Relaxed structures: amorphous Pb50Bi28Te22 oxide

A learned potential made each cell by melting and quenching, and DFT then relaxed it at 0 K.

A cell of the glass, with its volume free (Bi12O57Pb21Te9), relaxed in r2SCAN+rVV10:
99
Lattice="12.7676 0 0 0 12.7676 0 0 0 12.7676" pbc="T T T"
O 9.366 6.624 0.072
O 11.122 1.537 0.219
Pb 2.408 1.877 0.152
O 8.723 9.53 0.436
Te 5.434 4.108 0.526
Pb 8.929 1.287 0.561
O 6.077 9.684 0.555
O 1.324 4.977 0.955
Bi 12.385 0.206 1.194
Pb 8.757 4.537 1.643
Bi 1.094 7.058 1.577
O 0.815 1.866 1.768
Pb 12.275 3.88 1.846
O 6.853 7.236 1.952
O 11.383 9.352 2.031
O 6.491 4.085 2.069
O 8.901 2.486 2.568
O 12.213 6.349 2.603
Bi 10.251 7.434 2.738
O 10.861 0.219 2.88
Pb 6.369 9.122 3.002
O 1.138 9.115 3.198
Pb 9.299 11.436 3.223
O 2.234 6.608 3.342
Bi 4.231 5.933 3.534
Pb 6.8 1.852 3.563
O 3.469 3.703 3.6
O 4.397 8.198 3.708
Te 12.306 9.982 3.747
O 8.512 8.444 3.943
O 0.567 3.959 4.008
Pb 10.219 1.869 4.282
Te 2.037 2.841 4.425
O 11.362 8.462 4.443
O 8.493 0.345 4.454
O 10.22 5.922 4.465
Bi 2.555 8.524 4.813
O 7.64 3.208 5.025
Pb 8.075 5.426 5.057
Pb 12.497 5.892 5.079
O 3.177 10.616 5.104
Te 4.769 12.188 5.232
O 9.775 10.679 5.42
O 3.913 6.257 5.589
O 3.337 0.504 5.68
O 0.279 10.139 5.652
O 6.082 0.74 5.817
Bi 9.254 8.625 5.835
O 2.3 3.596 6.139
O 11.846 0.072 6.498
Pb 7.974 12.277 6.472
Pb 1.859 11.622 6.636
O 7.275 8.882 6.74
O 12.034 4.448 6.933
O 5.106 11.259 6.891
O 8.744 4.697 6.999
Bi 5.122 8.936 6.978
Pb 11.433 10.852 7.123
Pb 7.383 2.918 7.225
Bi 3.998 4.872 7.19
O 8.96 1.315 7.331
Pb 11.086 1.701 7.696
O 2.686 9.562 7.894
Bi 0.869 3.766 8.14
O 4.856 6.879 8.083
O 2.256 5.374 8.247
Pb 10.397 5.567 8.177
O 5.597 9.492 8.971
Pb 7.923 8.945 9.202
Pb 5.482 11.702 9.263
O 5.198 4.729 9.638
O 11.168 0.137 9.666
O 12.463 4.657 9.708
Te 2.416 9.81 9.721
O 0.734 10.629 9.733
O 9.636 4.208 9.764
O 7.122 6.896 9.819
Te 5.27 6.545 9.913
O 3.329 11.459 9.894
Pb 0.873 0.2 10.067
Te 9.381 12.43 10.068
O 8.746 1.313 10.623
Pb 7.554 3.542 10.623
O 9.997 8.5 10.886
O 7.144 10.574 10.907
Bi 10.987 3.132 11.077
O 1.282 3 11.382
Te 10.621 6.765 11.406
Bi 1.014 5.059 11.46
O 9.61 11.726 11.787
O 1.146 0.162 12.187
O 11.748 4.783 12.268
O 6.498 5.36 12.328
O 9.108 3.402 12.433
O 12.046 7.527 12.368
Pb 11.141 9.847 12.439
O 6.085 2.58 12.505
Bi 7.32 7.584 12.741
Te 7.44 10.856 12.741

A cell of the glass, with its volume free (Bi12O60Pb22Te10), relaxed in r2SCAN+rVV10:
104
Lattice="12.7726 0 0 0 12.7726 0 0 0 12.7726" pbc="T T T"
Pb 0.979 7.44 0.057
Pb 11.513 12.125 0.193
O 9.343 12.233 0.223
Te 4.113 11.457 0.424
O 4.169 4.582 0.568
O 7.431 4.006 0.654
O 4.68 9.71 0.809
O 8.359 9.331 1.032
O 5.75 12.138 1.049
Bi 6.033 5.466 1.124
O 10.941 7.839 1.176
Pb 6.041 1.682 1.341
O 11.805 1.199 1.622
O 2.065 9.515 1.798
Pb 2.008 4.293 1.957
O 1.398 6.547 2.091
Pb 3.777 8.189 2.155
Te 9.637 8.645 2.222
Pb 8.348 11.645 2.239
Te 0.344 9.96 2.423
O 10.455 10.353 2.418
O 6.128 4.215 2.982
Te 10.911 1.777 3.146
O 4.394 1.993 3.114
O 3.481 11.828 3.051
Pb 1.788 0.731 3.364
Bi 12.401 6.522 3.366
O 0.635 11.437 3.522
O 9.962 0.22 3.595
O 3.588 4.803 3.581
O 0.155 8.692 3.83
O 0.582 4.58 3.871
Te 5.143 11.946 3.863
Bi 8.221 4.892 4.005
O 5.46 10.104 3.952
Te 4.75 3.452 4.246
O 12.298 1.561 4.365
O 8.634 10.482 4.449
Pb 10.733 11.121 4.903
O 9.9 6.052 5.049
O 8.382 3.155 5.163
O 3.1 2.896 5.366
Pb 7.035 9.322 5.407
Pb 2.06 4.987 5.52
O 7.142 5.685 5.607
O 12.72 6.454 5.566
O 4.466 12.123 5.632
O 1.835 0.426 5.656
Pb 7.973 0.213 5.825
Bi 11.395 4.744 6.063
Pb 2.404 10.719 6.061
Pb 12.749 1.282 6.653
O 9.871 12.33 6.681
Bi 3.499 1.137 6.831
O 0.54 3.636 6.881
Pb 8.725 6.769 6.895
O 7.067 11.009 6.879
Bi 7.153 3.574 6.972
Pb 12.023 8.102 7.022
O 4.334 9.455 7.092
O 7.691 1.578 7.618
O 8.84 4.648 7.745
O 11.259 6.002 7.746
O 1.273 9.026 7.719
O 2.878 11.988 7.932
Bi 3.264 7.944 8.12
Pb 9.83 10.649 8.241
Bi 5.393 11.021 8.199
O 1.878 1.713 8.289
O 11.875 11.566 8.745
Bi 1.513 3.735 8.815
O 5.742 4.327 9.155
Bi 10.899 0.787 9.482
Pb 10.209 4.823 9.531
O 4.908 6.999 9.474
O 6.297 9.663 9.505
O 12.059 8.242 9.562
Pb 0.616 10.118 9.649
Pb 7.347 0.72 9.657
O 4.457 1.207 9.828
O 12.558 3.229 9.804
Te 6.483 5.879 9.842
O 9.458 7.16 9.832
O 9.303 12.125 9.841
O 3.184 9.085 9.863
Pb 2.442 0.084 9.958
O 9.087 2.131 10.243
O 8.138 4.618 10.822
O 2.447 2.709 10.947
Te 10.769 7.894 10.922
Bi 4.978 8.942 11.041
O 10.248 9.678 11.073
Te 4.388 2.526 11.169
O 11.925 0.816 11.319
O 4.487 11.175 11.346
Bi 3.4 5.605 11.576
O 5.834 5.96 11.638
O 6.832 2.077 11.676
Pb 8.303 10.737 11.682
Pb 0.271 2.888 11.946
Te 8.422 3.099 11.901
O 1.312 5.313 12.188
O 4.225 1.453 12.695
O 3.284 7.393 12.695

A cell of the glass, with its volume free (Bi12O57Pb21Te9), relaxed in r2SCAN+rVV10:
99
Lattice="12.5469 0 0 0 12.5469 0 0 0 12.5469" pbc="T T T"
Bi 12.137 6.985 0.002
Pb 6.105 11.268 0.005
O 7.399 0.617 0.425
O 4.656 0.252 0.653
O 1.632 1.426 1.164
O 1.522 4.509 1.188
Pb 3.078 6.617 1.241
O 11.117 4.503 1.402
Te 12.346 1.43 1.64
Bi 6.448 6.985 1.59
O 1.064 7.339 1.746
O 10.88 8.538 1.672
Pb 2.825 12.056 1.731
O 8.914 6.186 1.794
Pb 0.263 9.518 1.984
Pb 3.459 3.068 2.193
O 4.8 8.261 2.156
Te 9.492 4.484 2.346
Pb 5.981 0.9 2.365
O 6.253 11.198 2.354
O 12.262 12.327 2.434
O 7.473 8.465 2.764
Bi 0.408 4.711 2.972
O 3.667 0.915 3.183
O 12.42 2.559 3.168
Pb 9.684 7.835 3.314
Bi 5.854 9.582 3.655
O 2.279 3.933 3.859
O 5.039 3.571 3.99
O 10.316 4.996 3.951
O 7.503 4.824 4.298
O 0.191 9.284 4.637
O 2.426 10.985 4.659
Te 6.755 3.219 4.916
Pb 9.436 10.668 5.11
Te 0.617 11.281 5.129
Te 0.825 7.487 5.259
Bi 3.513 0.43 5.442
O 1.399 0.624 5.423
O 7.342 9.936 5.415
Bi 3.7 4.517 5.61
Pb 10.102 1.694 6.013
Pb 9.289 5.378 5.999
O 11.683 7.169 6.035
Bi 0.768 2.653 6.06
O 1.152 5.442 6.133
O 8.737 12.456 6.207
O 2.967 2.623 6.348
O 8.419 3.235 6.306
O 5.751 3.655 6.463
O 11.231 4.294 6.691
Pb 6.507 12.119 6.698
O 1.649 8.095 6.806
O 0.603 10.917 7.003
Pb 3.604 9.427 7.246
O 9.905 9.981 7.171
O 3.416 11.867 7.375
O 12.493 1.329 7.541
Bi 7.726 8.716 7.524
Te 12.469 5.382 7.612
O 3.847 5.016 7.931
O 5.638 8.21 8.014
Pb 11.832 9.139 8.016
O 9.812 1.638 8.21
O 0.857 3.852 8.234
Pb 6.023 5.575 8.178
O 7.234 10.659 8.199
O 7.239 0.741 8.494
Pb 1.586 12.471 8.532
Bi 7.915 2.732 8.726
Bi 9.08 11.883 8.682
Pb 3.633 3.049 8.957
O 10.142 4.534 9.269
Pb 11.573 2.268 9.399
O 3.145 8.908 9.372
O 5.748 3.571 9.546
O 7.768 8.378 9.727
Bi 2.734 6.438 9.917
O 10.554 9.914 10.043
O 0.631 10.739 9.967
O 5.081 6.397 10.156
Bi 5.653 8.467 10.258
O 11.126 0.065 10.428
O 7.751 5.255 10.519
O 8.659 2.171 10.871
O 3.238 4.462 10.876
Te 9.543 5.043 10.958
O 10.131 6.851 10.97
O 8.417 11.801 10.951
O 0.772 5.874 11.068
Te 11.703 10.914 11.128
Pb 2.422 9.685 11.313
Pb 5.665 4.593 11.473
Pb 8.901 8.704 11.614
Pb 1.226 3.778 11.65
O 3.078 7.543 11.773
O 0.259 8.937 11.94
Te 9.005 0.702 11.977
O 6.763 7.873 12.286

A cell of the glass, with its volume free (Bi12O60Pb22Te10), relaxed in r2SCAN+rVV10:
104
Lattice="12.577 0 0 0 12.577 0 0 0 12.577" pbc="T T T"
O 0.969 3.791 0.033
O 5.172 10.241 0.032
Pb 4.521 12.438 0.116
O 6.969 5.173 0.293
Pb 11.296 3.787 0.606
Pb 1.198 10.467 0.69
O 11.203 10.827 0.923
Bi 2.052 5.335 1.028
O 5.624 2.764 1.241
Bi 4.441 8.535 1.2
Pb 7.773 9.739 1.308
Pb 10.29 0.269 1.419
O 12.216 1.232 1.553
O 8.376 2.551 1.57
O 11.811 5.862 1.65
Pb 7.035 0.845 1.846
O 2.263 1.905 1.763
O 9.654 8.373 1.759
O 0.083 8.56 1.93
O 3.106 9.914 2.039
Bi 7.025 4.052 2.317
O 6.032 8.879 2.568
Bi 11.025 9.755 2.737
Pb 9.87 6.342 2.762
O 1.118 11.501 2.756
O 4.703 4.825 3.114
O 3.387 7.258 3.068
Bi 0.634 0.872 3.393
Bi 0.633 7.296 3.537
O 8.223 10.236 3.692
Pb 3.136 3.163 3.869
O 4.334 1.111 4.046
O 6.986 2.16 4.022
Bi 2.492 10.494 4.117
Te 4.55 6.356 4.224
O 11.179 7.454 4.162
Pb 5.998 10.402 4.268
O 11.411 12.437 4.256
O 0.955 9.13 4.607
O 8.134 5.039 4.658
Pb 9.584 0.7 5.216
Te 5.684 1.564 5.243
Te 8.859 9.02 5.244
O 3.256 5.636 5.419
O 4.352 8.811 5.385
O 1.366 12.141 5.408
O 5.066 3.286 5.608
O 9.826 3.029 5.738
O 9.751 10.518 5.927
Te 8.153 3.835 6.05
O 7.177 9.387 6.044
O 2.467 2.502 6.182
Bi 12.086 11.273 6.177
Pb 10.623 6.04 6.481
Bi 0.277 2.8 6.847
O 11.049 0.434 6.973
Pb 1.594 6.949 6.953
O 9.497 7.962 6.981
Pb 2.738 0.299 7.111
Te 5.023 8.483 7.116
Pb 3.638 3.945 7.412
O 8.713 5.097 7.356
O 1.235 4.627 7.596
O 4.919 10.183 7.827
O 3.468 7.659 7.881
Pb 8.502 11.603 7.957
O 1.027 1.265 8.115
O 1.11 10.581 8.055
O 4.395 1.814 8.542
O 11.657 3.105 8.739
O 11.102 5.893 8.732
Pb 11.589 8.574 8.673
Pb 8.059 7.887 8.845
O 10.384 10.855 8.864
O 1.063 7.008 9.24
Te 5.696 0.699 9.252
Pb 11.568 0.839 9.281
O 8.878 0.754 9.639
Pb 9.615 4.325 9.559
Bi 0.22 4.931 9.715
O 7.769 10.3 9.734
Te 1.344 10.851 9.896
O 9.865 8.362 10.206
O 4.73 12.043 10.332
O 7.94 5.998 10.382
O 2.675 9.627 10.409
Pb 5.438 9.785 10.367
Pb 2.874 7.323 10.458
O 12.441 9.84 10.515
O 6.278 1.794 10.634
Bi 9.682 10.409 10.807
Te 8.584 1.56 11.332
O 11.089 5.009 11.3
O 3.369 2.227 11.804
O 10.383 1.172 11.893
Bi 5.029 3.628 11.922
Te 8.18 6.45 12.18
O 7.873 0.1 12.272
O 1.416 6.841 12.262
O 7.122 7.982 12.287
O 3.756 5.239 12.444
Pb 11.794 7.377 12.448
O 2.327 12.394 12.487
Te 1.672 1.718 12.567

A cell of the glass, with its volume free (Bi12O57Pb21Te9), relaxed in r2SCAN+rVV10:
99
Lattice="12.4947 0 0 0 12.4947 0 0 0 12.4947" pbc="T T T"
O 12.356 11.65 0.002
O 10.39 8.155 0.117
O 8.59 1.847 0.221
O 6.136 6.057 0.248
O 4.047 8.607 0.23
Te 11.366 9.905 0.322
O 7.485 8.807 0.475
O 8.612 4.441 0.901
O 3.289 6.057 0.989
Bi 8.044 6.58 0.981
O 6.002 3.281 1.18
Pb 1.684 4.161 1.235
Bi 1.715 7.545 1.203
Bi 4.394 1.759 1.399
O 1.945 1.508 1.463
O 3.574 10.93 1.456
Bi 1.612 11.913 1.698
O 6.109 10.551 1.961
Bi 7.839 2.704 2.101
O 7.117 0.635 2.152
Pb 5.139 5.204 2.223
Te 7.824 9.814 2.229
O 0.712 6.057 2.368
O 12.182 3.275 2.508
Pb 4.416 9.108 2.561
O 3.441 3.671 2.736
Pb 11.161 5.123 2.715
O 7.25 8.243 3.117
O 12.223 0.081 3.76
O 2 9.74 3.761
Bi 5.978 12.35 3.821
Pb 0.946 2.129 3.927
O 2.805 12.482 3.855
Te 10.366 12.478 3.873
O 5.854 2.38 3.963
O 7.64 10.908 4.011
Pb 11.194 8.009 4.369
Bi 4.169 3.118 4.851
O 11.238 5.816 4.948
Te 7.606 6.932 4.868
O 4.481 10.431 4.876
Te 2.686 10.971 4.972
O 10.119 1.38 5.092
O 10.297 11.009 5.073
O 4.991 5.089 5.236
O 9.007 8.085 5.405
Pb 8.619 3.55 5.542
O 7.163 0.327 5.738
O 6.175 7.839 5.686
Bi 3.892 6.771 5.767
O 0.173 3.12 5.909
Pb 8.318 10.658 6.161
O 12.123 8.474 6.308
O 7.894 5.706 6.394
O 4.723 1.356 6.595
Bi 11.987 4.87 6.757
O 2.249 5.641 6.769
O 7.113 2.867 7.092
O 10.206 3.622 7.114
Te 11.88 10.166 7.112
Pb 11.217 1.612 7.162
Te 6.461 1.126 7.301
O 9.102 0.247 7.723
Pb 2.616 1.762 7.744
O 4.67 6.805 7.739
Pb 5.924 8.72 7.851
O 10.234 9.699 7.897
O 3.964 3.749 7.992
Pb 9.704 7.317 7.989
Pb 6.517 5.318 8.182
Te 2.694 5.017 8.525
O 0.571 9.884 8.512
O 7.477 7.477 8.642
O 1.308 3.781 8.653
Te 9.208 12.269 9.549
O 3.298 1.277 9.732
O 11.225 6.844 9.793
Pb 0.894 7.86 9.893
O 10.648 0.878 10.032
O 7.778 0.805 10.147
Bi 0.848 11.3 10.531
Pb 5.164 2.22 10.56
O 2.282 9.78 10.866
O 12.044 9.547 11.038
O 10.428 3.858 11.113
Pb 8.762 8.853 11.108
Pb 8.21 3.884 11.269
Pb 1.833 1.841 11.424
O 8.778 6.413 11.446
Pb 4.423 6.781 11.615
Bi 10.984 6.002 11.688
O 0.918 6.818 11.934
Bi 4.029 10.656 11.871
O 2.393 12.194 11.997
O 5.328 0.676 12.132
Pb 10.861 1.916 12.144
O 3.661 2.891 12.18
O 9.79 10.76 12.324
Pb 7.404 12.358 12.47
